Relaxed structures: amorphous As36Ge28S36

A learned potential made each cell by melting and quenching, and DFT then relaxed it at 0 K.

A cell of the glass, with its volume free (As36Ge28S36), relaxed in r2SCAN+rVV10:
100
Lattice="13.6538 0 0 0 13.6538 0 0 0 13.6538" pbc="T T T"
S 13.17 2.687 0.331
S 12.609 9.071 0.373
S 4.61 7.543 0.559
S 9.379 9.767 0.607
Ge 10.252 11.769 0.721
S 3.844 13.612 0.848
S 2.755 3.361 1.139
Ge 7.878 4.659 1.171
Ge 7.273 10.686 1.233
S 8.197 6.879 1.414
As 1.016 6.204 1.454
S 0.306 12.637 1.492
As 0.691 3.705 1.982
Ge 6.058 6.792 2.048
As 3.992 11.74 2.138
S 8.57 12.68 2.145
S 5.884 4.559 2.25
Ge 12.845 7.792 2.18
Ge 2.952 1.442 2.277
Ge 11.941 12.57 2.296
Ge 3.672 8.611 2.401
As 9.332 3.179 2.492
As 11.269 4.652 2.529
As 6.312 0.86 3.061
S 11.401 0.876 3.21
Ge 1.093 0.186 3.26
S 2.364 6.342 3.276
As 10.795 7.02 3.333
S 0.265 9.226 3.561
S 5.553 8.088 3.737
As 5.702 12.273 3.907
S 11.44 11.182 4.019
Ge 9.312 11.884 4.15
As 2.412 12.003 4.082
As 4.37 1.876 4.209
S 8.23 9.982 4.58
As 8.363 3.679 4.725
As 12.202 3.828 4.656
Ge 1.349 7.76 4.781
Ge 13.022 1.112 4.869
Ge 7.532 1.363 5.114
Ge 11.961 6.164 5.344
As 3.997 13.341 5.405
S 2.971 8.955 5.724
S 9.001 13.405 5.8
As 9.866 9.055 5.904
S 5.008 5.694 6.02
As 8.538 6.954 6.136
As 10.298 3.371 6.195
S 2.312 3.256 6.253
S 0.157 6.848 6.397
As 13.253 12.93 6.777
Ge 4.322 3.793 7.047
Ge 4.087 7.49 7.03
Ge 6.116 2.027 7.151
As 10.416 5.725 7.196
As 13.027 10.434 7.363
As 5.928 9.055 7.531
Ge 0.55 2.848 7.75
As 9.14 10.474 7.804
As 1.266 0.357 8.334
S 4.848 0.589 8.331
As 7.32 7.136 8.274
S 2.638 6.638 8.468
As 11.534 13.501 8.467
S 7.585 2.908 8.655
As 1.525 10.612 8.684
As 11.222 11.111 8.995
S 4.209 4.08 9.377
As 8.958 8.621 9.379
S 8.094 13.124 9.684
Ge 1.859 3.741 9.844
Ge 2.064 8.387 9.77
As 11.229 7.971 9.915
Ge 5.522 9.791 9.871
As 10.415 3.753 10.038
Ge 4.397 1.879 10.097
S 4.375 11.657 10.242
As 13.365 13.573 10.214
Ge 7.722 1.545 10.462
S 12.493 3.14 10.556
As 0.082 11.075 10.592
S 4.035 8.445 11.04
S 2.425 1.802 11.074
Ge 10.481 6.016 11.092
As 0.41 7.385 11.264
As 7.607 9.51 11.274
S 8.319 6.277 11.633
Ge 8.241 11.885 11.565
S 5.838 1.528 11.711
As 1.685 5.312 11.861
As 9.294 2.674 11.977
Ge 3.915 10.656 12.334
S 10.253 12.638 12.331
Ge 13.171 4.248 12.401
As 7.463 4.337 12.366
S 1.515 11.005 12.387
S 11.577 5.68 13.043
S 6.728 12.241 13.132
Ge 1.192 8.754 13.365

A cell of the glass, with its volume free (As36Ge28S36), relaxed in r2SCAN+rVV10:
100
Lattice="13.5807 0 0 0 13.5807 0 0 0 13.5807" pbc="T T T"
S 8.439 8.456 0.033
As 13.031 12.815 0.132
Ge 5.008 5.063 0.228
S 7.292 5.236 0.281
S 9.202 0.403 0.507
Ge 12.714 10.19 0.504
S 5.326 0.46 0.641
As 5.986 10.453 0.85
Ge 12.261 3.442 1.29
S 0.483 4.832 1.338
S 2.327 1.831 1.452
S 10.629 10.513 1.52
As 5.463 8.169 1.777
Ge 0.498 0.633 1.905
S 10.756 4.95 1.975
Ge 0.903 7.844 2.025
As 4.03 11.412 2.102
As 7.859 2.222 2.317
As 3.239 9.111 2.369
Ge 2.068 3.722 2.56
As 4.31 4.783 2.625
As 7.564 11.415 2.553
S 0.138 10.174 2.713
S 12.353 1.81 2.764
As 9.578 7.791 3.12
Ge 5.63 2.726 3.261
Ge 9.104 4.124 3.27
Ge 11.597 10.437 3.547
S 1.286 12.993 3.594
As 7.705 9.279 3.819
S 1.516 6.928 4.05
As 7.995 6.165 4.129
As 5.542 11.574 4.052
S 11.248 12.537 4.259
Ge 5.32 0.45 4.381
S 1.6 3.317 4.721
As 2.659 8.809 4.787
S 7.536 0.353 5.028
Ge 1.708 1.066 5.08
S 10.006 2.912 5.079
S 4.834 8.284 5.143
As 10.882 8.619 5.069
S 6.217 3.61 5.352
As 8.929 9.982 5.882
Ge 7.92 2.308 5.959
As 11.836 4.315 6.068
Ge 12.405 12.538 6.18
As 3.769 0.651 6.345
S 13.541 10.688 6.364
As 3.443 11.796 6.356
S 13.531 0.89 6.5
As 8.28 5.781 6.57
Ge 7.859 8.129 7.174
S 4.452 5.81 7.272
S 0.449 5.869 7.325
As 10.587 6.075 7.268
Ge 5.356 7.912 7.319
S 10.701 12.766 7.653
S 7.061 12.231 7.817
As 2.406 9.043 8.004
Ge 1.521 11.461 8.039
S 8.354 2.048 8.135
As 11.88 2.972 8.182
Ge 4.958 11.531 8.277
S 2.449 3.123 8.443
As 6.476 0.806 8.461
As 13.033 7.576 8.472
Ge 0.443 4.066 8.763
Ge 3.617 4.944 9.156
As 4.55 9.256 9.16
As 10.42 4.693 9.363
Ge 8.552 8.462 9.553
Ge 11.621 12.562 9.658
S 13.368 0.329 9.895
As 1.24 8.272 9.987
As 4.21 13.083 10.08
S 12.262 10.469 10.218
S 5.417 4.164 10.297
Ge 12.173 6.172 10.302
S 7.698 6.564 10.443
S 7.482 10.196 10.587
As 6.561 13.566 10.8
As 2.353 6.241 10.85
Ge 10.517 9.188 10.936
As 0.423 4.747 11.097
S 10.095 13.324 11.088
S 1.721 11.062 11.569
Ge 0.837 13.136 11.703
S 2.3 1.142 11.909
As 3.928 11.432 11.879
S 11.509 7.481 12.014
As 4.341 3.374 12.112
As 8.828 10.37 12.367
Ge 6.127 1.711 12.549
Ge 7.063 7.071 12.533
S 11.909 2.684 12.755
Ge 11.087 0.563 12.967
As 4.663 7.45 13.082
As 8.329 2.531 13.496
Ge 3.233 13.21 13.573

A cell of the glass, with its volume free (As36Ge28S36), relaxed in r2SCAN+rVV10:
100
Lattice="13.6552 0 0 0 13.6552 0 0 0 13.6552" pbc="T T T"
S 2.177 13.239 0.21
As 0.563 7.034 0.332
Ge 13.532 12.85 0.359
Ge 1.302 9.417 0.581
As 4.712 6.501 0.922
S 8.942 2.023 0.958
As 9.711 7.773 1.09
As 1.764 3.833 1.201
S 13.265 10.76 1.222
S 7.171 12.477 1.334
As 12.813 1.303 1.588
S 6.526 5.401 1.737
As 9.872 10.074 1.911
Ge 3.789 12.325 1.935
S 3.033 9.82 2.019
Ge 10.464 1.5 2.44
As 1.216 5.915 2.446
Ge 7.74 7.179 2.434
S 4.627 1.593 2.514
S 6.218 8.837 2.494
Ge 7.58 10.595 2.553
As 3.449 6.781 3.036
Ge 2.946 2.985 3.191
Ge 7.52 13.419 3.357
S 11.038 3.429 3.497
S 12.501 8.093 3.756
S 2.482 12.595 3.839
S 9.72 13.596 3.844
Ge 2.145 10.383 4.046
Ge 10.679 9.436 4.058
As 5.946 1.377 4.4
As 7.45 3.404 4.368
S 1.105 2.383 4.537
Ge 3.898 4.829 4.473
S 7.154 11.54 4.534
As 8.53 6.53 4.689
Ge 13.407 0.297 4.927
Ge 13.587 9.635 4.987
As 11.836 11.334 5.12
As 6.239 6.829 5.522
As 8.845 8.816 5.525
S 3.651 9.516 5.469
Ge 10.824 2.957 5.656
S 2.243 5.478 5.879
As 5.819 4.453 5.965
S 8.634 2.642 6.173
S 11.993 1.243 6.543
Ge 1.513 3.463 6.54
S 11.671 4.848 6.547
S 0.37 8.521 6.907
As 1.53 12.84 6.867
Ge 3.28 10.958 7.129
S 3.452 2.636 7.326
As 10.363 8.217 7.34
As 11.197 10.561 7.334
S 5.338 11.727 7.377
As 9.053 11.661 7.714
As 6.737 7.455 7.872
Ge 13.213 4.099 8.015
Ge 2.878 0.745 8.312
S 8.039 5.654 8.487
As 13.512 12.195 8.503
Ge 0.55 9.842 8.74
S 6.866 0.703 8.757
As 4.599 6.89 8.836
As 0.78 6.058 8.96
Ge 4.957 13.237 8.976
As 8.848 9.259 9.099
S 2.795 9.959 9.066
S 9.984 3.093 9.261
As 12.153 6.838 9.639
As 10.218 12.68 9.616
As 12.092 3.024 10.042
S 1.69 1.361 10.101
S 5.437 3.664 10.106
As 10.877 10.304 10.277
Ge 6.962 5.291 10.455
Ge 6.738 1.944 10.636
Ge 1.01 12.921 10.566
As 13.007 8.918 10.714
S 5.627 7.051 10.833
As 6.834 10.749 10.891
As 0.999 4.691 11.043
S 9.397 7.537 10.98
Ge 9.016 2.687 11.297
Ge 5.095 12.524 11.318
As 12.244 5.132 11.477
As 8.629 12.433 11.536
S 12.852 12.938 11.875
Ge 2.769 11.996 12.014
S 8.295 4.652 12.144
S 5.621 0.82 12.283
As 2.302 6.359 12.313
S 2.419 9.804 12.338
As 10.257 10.88 12.528
Ge 8.904 8.816 12.682
S 6.791 9.648 12.85
Ge 10.303 1.146 12.885
As 3.62 4.599 13.442
S 12.258 2.475 13.457

A cell of the glass, with its volume free (As36Ge28S36), relaxed in r2SCAN+rVV10:
100
Lattice="13.6405 0 0 0 13.6405 0 0 0 13.6405" pbc="T T T"
As 8.478 3.339 0.147
S 9.467 12.846 0.089
As 13.06 0.475 0.397
As 3.65 8.47 0.375
As 12.122 3.945 0.853
S 3.506 4.755 1.59
S 12.747 10.471 1.675
As 6.146 12.04 1.698
As 5.294 0.705 1.913
Ge 7.339 2.09 1.872
S 7.982 8.209 2.045
S 2.529 11.994 2.039
As 1.617 2.377 2.107
As 9.947 3.973 2.064
Ge 8.555 12.591 2.131
As 12.804 2.03 2.347
Ge 13.496 8.229 2.251
Ge 9.425 6.518 2.66
Ge 0.698 11.087 3.046
S 8.847 0.944 3.137
Ge 1.937 0.198 3.197
Ge 2.736 6.314 3.224
S 6.78 3.747 3.313
S 0.555 5.411 3.298
S 11.302 7.696 3.463
As 9.682 10.937 3.612
S 0.993 9.191 4.123
Ge 5.938 11.666 4.172
S 0.164 12.919 4.24
As 5.672 0.523 4.364
S 8.771 6.393 4.886
As 3.413 1.006 5.09
Ge 7.073 2.468 5.123
As 7.758 10.361 5.11
S 11.563 4.336 5.217
Ge 10.949 6.449 5.338
As 10.385 12.647 5.323
Ge 0.096 4.826 5.397
S 3.294 5.302 5.381
Ge 5.652 5.799 5.386
S 4.125 11.071 5.437
S 0.751 2.848 6.155
S 8.922 2.112 6.377
As 8.14 12.51 6.374
Ge 2.973 3.326 6.697
As 0.529 6.897 6.713
As 3.254 12.747 6.652
S 5.956 3.635 6.751
As 11.064 10.878 6.97
S 11.962 7.387 7.099
S 5.491 7.136 7.239
As 13.126 12.167 7.498
Ge 7.927 3.405 7.929
As 5.223 0.012 7.958
S 8.955 5.367 8.031
S 8.884 8.573 8.051
Ge 7.411 6.973 8.358
As 9.371 12.016 8.43
S 0.851 10.592 8.499
As 5.978 10.155 8.819
As 12.802 4.332 9.093
As 0.805 6.214 9.109
S 4.089 1.552 9.175
As 11.06 1.766 9.242
As 2.719 4.624 9.254
Ge 12.233 13.288 9.495
Ge 8.341 10.088 9.752
As 1.029 2.894 9.932
Ge 5.177 12.121 9.879
S 3.079 8.226 10.155
S 12.219 8.481 10.227
As 7.761 2.972 10.317
As 9.109 0.901 10.433
S 6.534 6.73 10.421
Ge 1.403 11.586 10.397
Ge 5.296 8.642 10.598
S 0.547 13.583 10.63
Ge 5.675 1.73 10.75
S 11.607 4.935 10.945
S 11.121 11.931 10.968
S 3.415 11.858 11.271
S 6.29 13.307 11.468
Ge 3.279 4.494 11.806
Ge 12.365 6.849 11.752
Ge 12.055 10.081 11.762
As 9.193 8.055 11.963
Ge 2.071 8.447 12.132
S 0.719 10.413 12.312
As 1.074 3.48 12.376
S 4.745 2.804 12.451
S 0.826 6.654 12.61
As 11.979 2.213 12.681
Ge 9.681 1.34 12.885
As 5.576 9.517 12.916
As 1.729 1.321 13.469
Ge 7.306 7.85 13.546
As 10.435 9.537 13.529
S 6.453 5.79 13.602
Ge 4.211 6.063 13.589
As 10.847 7.133 13.625

A cell of the glass, with its volume free (As36Ge28S36), relaxed in r2SCAN+rVV10:
100
Lattice="13.5924 0 0 0 13.5924 0 0 0 13.5924" pbc="T T T"
Ge 5.487 12.733 0.115
S 5.227 1.352 0.163
Ge 9.346 13.526 0.17
As 7.924 10.02 0.35
As 0.76 5.06 0.392
S 11.018 11.877 0.42
As 11.682 7.699 0.519
S 9.553 4.766 0.625
S 3.505 8.029 0.594
S 3.488 11.813 0.618
As 13.405 9.361 1.307
As 3.407 1.638 1.473
As 7.319 12.086 1.611
As 3.926 4.073 1.668
Ge 4.095 9.938 1.713
As 6.359 4.098 1.823
S 9.97 1.262 1.941
As 12.61 5.874 1.911
S 13.457 0.037 2.05
As 6.501 9.82 2.343
Ge 9.098 6.073 2.434
As 10.088 8.355 2.384
As 6.711 6.248 3.034
As 0.403 7.646 3.038
Ge 11.457 0.057 3.067
S 2.801 9.937 3.534
S 10.643 11.638 3.544
As 6.781 2.402 3.57
S 1.042 3.324 3.601
Ge 4.043 0.696 3.84
As 10.269 4.356 3.761
Ge 0.557 1.166 3.869
Ge 3.212 4.025 4
Ge 11.73 7.807 4.14
S 8.496 8.752 4.645
Ge 4.19 8.459 4.713
As 5.324 12.282 4.665
S 2.102 13.535 4.839
S 12.158 1.131 4.933
As 7.646 13.17 4.872
As 8.363 3.496 5.115
Ge 2.766 6.251 5.089
As 4.871 2.576 5.176
As 6.954 5.463 5.403
As 11.013 5.865 5.548
Ge 11.008 11.708 5.814
S 0.655 5.958 5.939
Ge 8.855 6.99 5.88
S 11.732 9.341 5.937
As 0.376 9.881 6.196
As 8.505 11.399 6.521
As 6.547 9.846 6.83
As 6.923 0.911 6.896
S 3.616 9.37 6.879
As 4.763 13.24 6.92
S 3.905 5.88 7.112
Ge 0.812 7.693 7.343
S 2.351 2.469 7.379
S 9.417 7.599 7.987
As 13.24 11.256 8.171
As 3.117 7.677 8.293
S 8.808 4.019 8.372
As 12.287 1.658 8.457
As 5.755 11.558 8.466
As 7.924 12.799 8.475
As 1.815 12.38 8.611
Ge 1.104 1.211 8.736
S 5.474 3.16 8.651
Ge 7.577 8.531 8.709
Ge 3.325 4.089 8.819
As 12.524 4.093 8.76
S 12.848 7.493 8.949
Ge 6.966 4.528 9.522
S 6.26 6.719 9.511
Ge 13.371 9.465 9.906
Ge 10.355 4.202 10.009
S 8.416 9.857 10.33
S 10.778 12.752 10.448
Ge 0.427 4.013 10.733
Ge 11.775 1.169 10.825
S 1.636 2.027 10.874
S 1.887 5.698 10.937
As 2.025 9.519 10.895
S 9.996 6.168 11.014
As 2.207 11.97 11.024
S 4.974 9.221 11.187
S 9.973 2.437 11.331
S 11.757 9.483 11.479
S 6.109 12.501 11.582
S 7.048 3.976 11.687
Ge 5.213 6.961 11.822
Ge 6.755 10.344 11.78
Ge 11.853 11.623 11.991
As 0.35 6.767 12.304
S 0.41 12.375 12.373
Ge 8.424 5.556 12.491
Ge 0.028 1.342 12.67
S 12.807 3.931 12.656
S 7.18 7.255 13.14
Ge 1.555 8.664 13.217

A cell of the glass, with its volume free (As36Ge28S36), relaxed in r2SCAN+rVV10:
100
Lattice="13.6059 0 0 0 13.6059 0 0 0 13.6059" pbc="T T T"
Ge 10.584 8.093 0.146
S 12.619 5.356 0.315
S 8.43 8.878 0.417
S 6.089 11.735 0.627
S 10.847 1.611 0.676
Ge 8.046 12.85 0.731
As 3.813 0.711 0.827
As 1.892 9.784 1.065
As 3.062 3.035 1.195
S 5.55 4.393 1.637
As 7.676 5.24 1.581
Ge 10.802 6.041 1.694
As 0.1 13.055 1.848
As 9.734 11.532 1.883
S 7.523 1.042 1.961
Ge 0.216 5.74 2.15
As 13.383 10.608 2.077
Ge 1.7 7.725 2.404
Ge 9.659 1.354 2.579
S 3.817 7.066 2.643
Ge 2.522 13.138 2.575
Ge 1.195 3.559 2.721
As 3.17 10.77 2.965
As 7.024 9.003 3.375
S 9.827 3.371 3.54
S 12.158 6.22 3.54
As 10.636 12.989 3.648
As 5.954 3.36 3.657
Ge 7.481 6.589 3.653
S 13.508 2.18 3.885
As 8.452 11.879 3.967
As 9.356 9.599 4.098
As 1.01 10.662 4.275
S 0.918 8.395 4.515
S 2.397 4.287 4.628
Ge 3.744 6.24 4.707
Ge 3.27 0.496 4.82
S 5.164 12.718 4.907
As 9.502 6.731 5.106
As 5.99 5.335 5.153
Ge 4.102 2.839 5.463
S 6.427 8.961 5.592
Ge 9.245 3.106 5.67
S 7.566 1.645 5.829
Ge 13.269 3.725 5.753
Ge 2.773 8.011 6.214
As 8.578 8.72 6.3
S 2.175 12.969 6.438
Ge 0.101 0.423 6.761
S 11.139 2.416 6.761
As 8.871 5.187 6.878
Ge 5.438 12.519 7.095
S 0.855 2.518 7.336
S 1.435 6.494 7.445
S 7.442 11.726 7.786
S 4.961 0.92 7.996
Ge 6.916 1.962 7.987
As 11.051 4.405 7.959
S 0.821 9.935 8.134
S 4.201 11.018 8.23
As 4.52 7.078 8.356
S 6.491 4.083 8.652
S 6.603 8.024 8.697
Ge 6.157 10.253 8.959
As 4.315 4.524 9.104
Ge 1.217 7.931 9.126
S 11.184 11.161 9.084
As 8.986 1.297 9.195
As 0.27 13.452 9.402
As 11.008 7.501 9.606
As 9.4 3.719 9.724
Ge 13.339 10.976 9.792
As 3.445 8.309 10.162
As 2.319 0.939 10.337
As 10.032 9.688 10.302
S 12.125 0.803 10.488
As 1.187 3.134 10.641
As 13.164 7.372 10.819
S 6.638 10.342 11.128
S 5.667 0.45 11.265
Ge 7.856 1.004 11.35
As 11.047 4.019 11.499
As 4.839 4.475 11.528
S 7.904 6.334 11.488
Ge 10.137 6.545 11.725
As 13.467 9.598 11.853
As 12.933 2.263 11.999
Ge 3.946 6.709 11.995
S 3.331 11.506 11.99
Ge 5.511 11.984 12.084
S 8.979 12.969 12.296
Ge 2.59 3.952 12.53
As 11.192 10.154 12.461
S 7.738 2.847 12.602
Ge 2.424 13.5 12.6
S 2.006 6.105 12.997
S 0.281 13.12 13.2
S 5.196 7.972 13.368
As 9.721 3.427 13.53
Ge 7.242 7.045 13.533
